Relaxed surfaces of NiAl3Si2O10 (Pca21)

Miller indices refer to the conventional cell with roughly a = 14.9 Å, b = 5.8 Å, c = 7.7 Å. A slab's termination, or an adsorbate's site, needn't be the most stable one. Unless it was free, the lattice is the bulk crystal's, which may come from another functional.

A (001) slab (12 Al, 4 Ni, 40 O and 8 Si atoms, net moment 4 μB), relaxed in r2SCAN with the first 36 atoms held:
64
Lattice="5.779 0 0 0 15.0022 0 0 0 22.1468" pbc="T T F"
O 1.517 2.826 5.829
O 4.247 2.881 5.83
O 4.262 10.327 5.829
O 1.532 10.382 5.83
Al 0 2.938 6.633
Si 2.874 3.019 6.64
Al 0 10.439 6.633
Si 2.905 10.521 6.64
O 2.905 4.654 7.162
O 2.874 12.155 7.162
O 5.737 4.648 7.286
O 0.042 12.149 7.286
O 5.75 1.732 7.907
Ni 1.447 5.598 7.917
O 0.029 9.233 7.907
Ni 4.332 13.099 7.917
O 2.903 2.128 7.985
Al 4.305 5.529 8.016
O 2.876 9.629 7.985
Al 1.474 13.03 8.016
O 2.905 6.697 8.394
O 2.874 14.198 8.394
O 5.756 6.66 8.591
O 0.023 14.161 8.591
Si 0.013 0.719 9.108
Al 2.923 0.826 9.077
Si 5.766 8.22 9.108
Al 2.856 8.327 9.077
O 4.275 4.679 9.622
O 1.504 12.18 9.622
O 1.548 4.634 9.658
O 4.231 12.135 9.658
O 1.389 0.885 9.972
O 4.44 0.916 10.025
O 1.339 8.417 10.025
O 4.39 8.386 9.972
Si 2.908 4.529 10.569
Al 0.031 4.638 10.614
Si 2.871 12.03 10.569
Al 5.748 12.139 10.614
O 2.961 2.987 11.181
O 2.818 10.488 11.181
O 5.741 3.025 11.351
O 0.038 10.526 11.351
Al 4.377 1.811 11.644
Al 1.402 9.312 11.644
Ni 1.453 1.897 11.742
O 2.902 5.584 11.727
O 5.776 5.943 11.686
Ni 4.326 9.398 11.742
O 2.877 13.085 11.727
O 0.003 13.444 11.686
O 2.937 0.933 12.366
O 2.842 8.434 12.366
O 0 0.945 12.498
O 0 8.446 12.498
Al 2.893 6.746 13.038
Si 5.755 6.823 13.036
Al 2.886 14.247 13.038
Si 0.024 14.324 13.036
O 1.357 6.68 13.833
O 4.422 14.181 13.833
O 4.404 6.63 13.857
O 1.375 14.131 13.857

A (001) slab with H added as an adsorbate (12 Al, 1 H, 4 Ni, 40 O and 8 Si atoms, net moment 5 μB), relaxed in r2SCAN with the first 36 atoms held:
65
Lattice="5.779 0 0 0 15.0022 0 0 0 22.1468" pbc="T T F"
O 1.517 2.826 5.829
O 4.247 2.881 5.83
O 4.262 10.327 5.829
O 1.532 10.382 5.83
Al 0 2.938 6.633
Si 2.874 3.019 6.64
Al 0 10.439 6.633
Si 2.905 10.521 6.64
O 2.905 4.654 7.162
O 2.874 12.155 7.162
O 5.737 4.648 7.286
O 0.042 12.149 7.286
O 5.75 1.732 7.907
Ni 1.447 5.598 7.917
O 0.029 9.233 7.907
Ni 4.332 13.099 7.917
O 2.903 2.128 7.985
Al 4.305 5.529 8.016
O 2.876 9.629 7.985
Al 1.474 13.03 8.016
O 2.905 6.697 8.394
O 2.874 14.198 8.394
O 5.756 6.66 8.591
O 0.023 14.161 8.591
Si 0.013 0.719 9.108
Al 2.923 0.826 9.077
Si 5.766 8.22 9.108
Al 2.856 8.327 9.077
O 4.275 4.679 9.622
O 1.504 12.18 9.622
O 1.548 4.634 9.658
O 4.231 12.135 9.658
O 1.389 0.885 9.972
O 4.44 0.916 10.025
O 1.339 8.417 10.025
O 4.39 8.386 9.972
Si 2.915 4.527 10.571
Al 0.024 4.63 10.625
Si 2.869 11.981 10.554
Al 5.75 12.078 10.594
O 2.996 3.007 11.188
O 2.807 10.47 11.178
O 5.697 3.051 11.391
O 0.063 10.512 11.368
Al 4.371 1.847 11.637
Ni 1.455 1.894 11.746
O 2.902 5.599 11.717
O 0.002 5.951 11.686
Al 1.403 9.276 11.659
O 2.868 13.042 11.732
O 5.705 13.37 11.722
Ni 4.332 9.358 11.756
O 3.028 0.895 12.416
O 2.823 8.416 12.403
O 0.027 8.422 12.541
O 5.689 0.887 12.556
Al 2.845 14.255 12.934
Al 2.888 6.724 13.048
Si 0.071 14.329 12.966
Si 5.766 6.797 13.054
O 1.359 6.609 13.867
O 4.405 6.606 13.871
O 4.427 13.979 13.902
O 1.377 14.107 13.858
H 4.468 14.229 14.831

A (001) slab with H added as an adsorbate (12 Al, 1 H, 4 Ni, 40 O and 8 Si atoms, net moment 5 μB), relaxed in r2SCAN with the first 36 atoms held:
65
Lattice="5.779 0 0 0 15.0022 0 0 0 22.1468" pbc="T T F"
O 1.347 6.634 5.849
O 4.395 6.585 5.823
O 1.384 14.086 5.823
O 4.433 14.135 5.849
Al 2.883 6.687 6.642
Si 5.745 6.771 6.648
Al 2.896 14.188 6.642
Si 0.035 14.272 6.648
O 0.014 0.904 7.171
O 5.765 8.405 7.171
O 2.952 0.896 7.298
O 2.827 8.397 7.298
Ni 1.471 1.851 7.936
O 2.905 5.476 7.909
Ni 4.308 9.352 7.936
O 2.874 12.977 7.909
Al 4.393 1.774 8.021
O 5.768 5.875 7.989
Al 1.386 9.275 8.021
O 0.011 13.376 7.989
O 0 2.946 8.405
O 0 10.447 8.405
O 2.964 2.908 8.602
O 2.815 10.409 8.602
Si 2.916 4.469 9.117
Al 0.027 4.575 9.087
Si 2.863 11.97 9.117
Al 5.752 12.076 9.087
O 4.44 0.916 9.622
O 1.339 8.417 9.622
O 1.389 0.885 9.674
O 4.39 8.386 9.674
O 1.548 4.634 9.989
O 4.275 4.679 10.025
O 4.231 12.135 9.989
O 1.504 12.18 10.025
Si 0.023 0.73 10.563
Al 2.909 0.822 10.603
Si 5.752 8.278 10.58
Al 2.878 8.376 10.637
O 5.713 6.76 11.205
O 0.039 14.22 11.19
O 2.984 6.799 11.408
O 2.82 14.257 11.379
Al 4.323 5.602 11.643
O 5.762 1.791 11.738
O 2.976 2.114 11.728
O 0.02 9.356 11.719
O 2.869 9.699 11.695
Al 1.463 13.028 11.664
Ni 1.46 5.638 11.767
Ni 4.313 13.104 11.775
O 5.659 4.646 12.429
O 0.048 12.167 12.415
O 2.84 12.17 12.548
O 3.005 4.632 12.562
Al 0.052 3.001 12.942
Si 2.834 3.074 12.972
Si 2.888 10.545 13.063
Al 5.774 10.474 13.057
O 4.252 2.723 13.915
O 1.524 2.848 13.858
O 4.253 10.35 13.871
O 1.52 10.36 13.883
H 4.208 2.985 14.841

A (001) slab (12 Al, 4 Ni, 40 O and 8 Si atoms, net moment 4 μB), relaxed in HSE06+D4 with the first 36 atoms held:
64
Lattice="5.779 0 0 0 15.0022 0 0 0 22.1468" pbc="T T F"
O 1.517 2.826 5.829
O 4.247 2.881 5.83
O 4.262 10.327 5.829
O 1.532 10.382 5.83
Al 0 2.938 6.633
Si 2.874 3.019 6.64
Al 0 10.439 6.633
Si 2.905 10.521 6.64
O 2.905 4.654 7.162
O 2.874 12.155 7.162
O 5.737 4.648 7.286
O 0.042 12.149 7.286
O 5.75 1.732 7.907
Ni 1.447 5.598 7.917
O 0.029 9.233 7.907
Ni 4.332 13.099 7.917
O 2.903 2.128 7.985
Al 4.305 5.529 8.016
O 2.876 9.629 7.985
Al 1.474 13.03 8.016
O 2.905 6.697 8.394
O 2.874 14.198 8.394
O 5.756 6.66 8.591
O 0.023 14.161 8.591
Si 0.013 0.719 9.108
Al 2.923 0.826 9.077
Si 5.766 8.22 9.108
Al 2.856 8.327 9.077
O 4.275 4.679 9.622
O 1.504 12.18 9.622
O 1.548 4.634 9.658
O 4.231 12.135 9.658
O 1.389 0.885 9.972
O 4.44 0.916 10.025
O 1.339 8.417 10.025
O 4.39 8.386 9.972
Si 2.907 4.538 10.561
Al 0.032 4.643 10.603
Si 2.872 12.039 10.561
Al 5.747 12.144 10.603
O 2.954 3 11.177
O 2.825 10.501 11.177
O 5.751 3.03 11.336
O 0.028 10.531 11.336
Al 4.379 1.824 11.627
Al 1.4 9.325 11.627
Ni 1.454 1.913 11.725
O 2.904 5.606 11.7
O 5.774 5.958 11.653
Ni 4.325 9.414 11.725
O 2.875 13.107 11.7
O 0.005 13.459 11.653
O 2.927 0.954 12.334
O 2.852 8.455 12.334
O 0.012 0.961 12.461
O 5.767 8.462 12.461
Al 2.891 6.764 13.004
Si 5.756 6.838 12.999
Si 0.023 14.339 12.999
Al 2.888 14.265 13.004
O 4.403 6.648 13.815
O 1.356 6.692 13.788
O 1.376 14.149 13.815
O 4.423 14.193 13.788

A (001) slab with H added as an adsorbate (12 Al, 1 H, 4 Ni, 40 O and 8 Si atoms, net moment 5 μB), relaxed in HSE06+D4 with the first 36 atoms held:
65
Lattice="5.779 0 0 0 15.0022 0 0 0 22.1468" pbc="T T F"
O 1.517 2.826 5.829
O 4.247 2.881 5.83
O 4.262 10.327 5.829
O 1.532 10.382 5.83
Al 0 2.938 6.633
Si 2.874 3.019 6.64
Al 0 10.439 6.633
Si 2.905 10.521 6.64
O 2.905 4.654 7.162
O 2.874 12.155 7.162
O 5.737 4.648 7.286
O 0.042 12.149 7.286
O 5.75 1.732 7.907
Ni 1.447 5.598 7.917
O 0.029 9.233 7.907
Ni 4.332 13.099 7.917
O 2.903 2.128 7.985
Al 4.305 5.529 8.016
O 2.876 9.629 7.985
Al 1.474 13.03 8.016
O 2.905 6.697 8.394
O 2.874 14.198 8.394
O 5.756 6.66 8.591
O 0.023 14.161 8.591
Si 0.013 0.719 9.108
Al 2.923 0.826 9.077
Si 5.766 8.22 9.108
Al 2.856 8.327 9.077
O 4.275 4.679 9.622
O 1.504 12.18 9.622
O 1.548 4.634 9.658
O 4.231 12.135 9.658
O 1.389 0.885 9.972
O 4.44 0.916 10.025
O 1.339 8.417 10.025
O 4.39 8.386 9.972
Si 2.873 11.998 10.549
Si 2.916 4.518 10.563
Al 0.02 4.614 10.623
Al 5.747 12.097 10.58
O 3.004 3.022 11.189
O 2.824 10.47 11.161
O 0.032 10.507 11.335
O 5.676 3.069 11.41
Al 4.366 1.855 11.644
O 0.002 5.98 11.637
Al 1.4 9.289 11.628
Ni 1.449 1.898 11.746
O 2.899 5.627 11.678
Ni 4.327 9.385 11.723
O 2.871 13.023 11.743
O 5.725 13.359 11.715
O 3.039 0.88 12.402
O 2.854 8.45 12.361
O 5.666 0.869 12.549
O 5.766 8.459 12.49
Al 2.839 14.266 12.931
Al 2.891 6.734 12.999
Si 5.756 6.815 12.999
Si 0.061 14.334 12.957
O 4.404 6.633 13.825
O 1.357 6.687 13.802
O 1.367 14.07 13.838
O 4.419 14.003 13.896
H 4.51 13.399 14.636

A (001) slab with H added as an adsorbate (12 Al, 1 H, 4 Ni, 40 O and 8 Si atoms, net moment 5 μB), relaxed in HSE06+D4 with the first 36 atoms held:
65
Lattice="5.779 0 0 0 15.0022 0 0 0 22.1468" pbc="T T F"
O 1.517 2.826 5.829
O 4.247 2.881 5.83
O 4.262 10.327 5.829
O 1.532 10.382 5.83
Al 0 2.938 6.633
Si 2.874 3.019 6.64
Al 0 10.439 6.633
Si 2.905 10.521 6.64
O 2.905 4.654 7.162
O 2.874 12.155 7.162
O 5.737 4.648 7.286
O 0.042 12.149 7.286
O 5.75 1.732 7.907
Ni 1.447 5.598 7.917
O 0.029 9.233 7.907
Ni 4.332 13.099 7.917
O 2.903 2.128 7.985
Al 4.305 5.529 8.016
O 2.876 9.629 7.985
Al 1.474 13.03 8.016
O 2.905 6.697 8.394
O 2.874 14.198 8.394
O 5.756 6.66 8.591
O 0.023 14.161 8.591
Si 0.013 0.719 9.108
Al 2.923 0.826 9.077
Si 5.766 8.22 9.108
Al 2.856 8.327 9.077
O 4.275 4.679 9.622
O 1.504 12.18 9.622
O 1.548 4.634 9.658
O 4.231 12.135 9.658
O 1.389 0.885 9.972
O 4.44 0.916 10.025
O 1.339 8.417 10.025
O 4.39 8.386 9.972
Si 2.873 11.998 10.548
Si 2.917 4.517 10.562
Al 0.021 4.616 10.623
Al 5.746 12.095 10.578
O 3.006 3.022 11.19
O 2.825 10.472 11.16
O 0.035 10.506 11.329
O 5.678 3.071 11.412
Al 4.37 1.855 11.644
O 0.001 5.982 11.636
Al 1.401 9.291 11.629
Ni 1.452 1.9 11.748
O 2.897 5.624 11.678
Ni 4.328 9.387 11.723
O 2.866 13.035 11.732
O 5.701 13.362 11.711
O 3.041 0.888 12.415
O 2.855 8.449 12.356
O 5.767 8.46 12.49
O 5.675 0.873 12.555
Al 2.844 14.266 12.924
Al 2.891 6.736 12.996
Si 5.755 6.818 12.997
Si 0.063 14.328 12.952
O 4.403 6.632 13.823
O 1.356 6.687 13.799
O 1.372 14.086 13.835
O 4.424 13.954 13.89
H 4.463 14.212 14.816
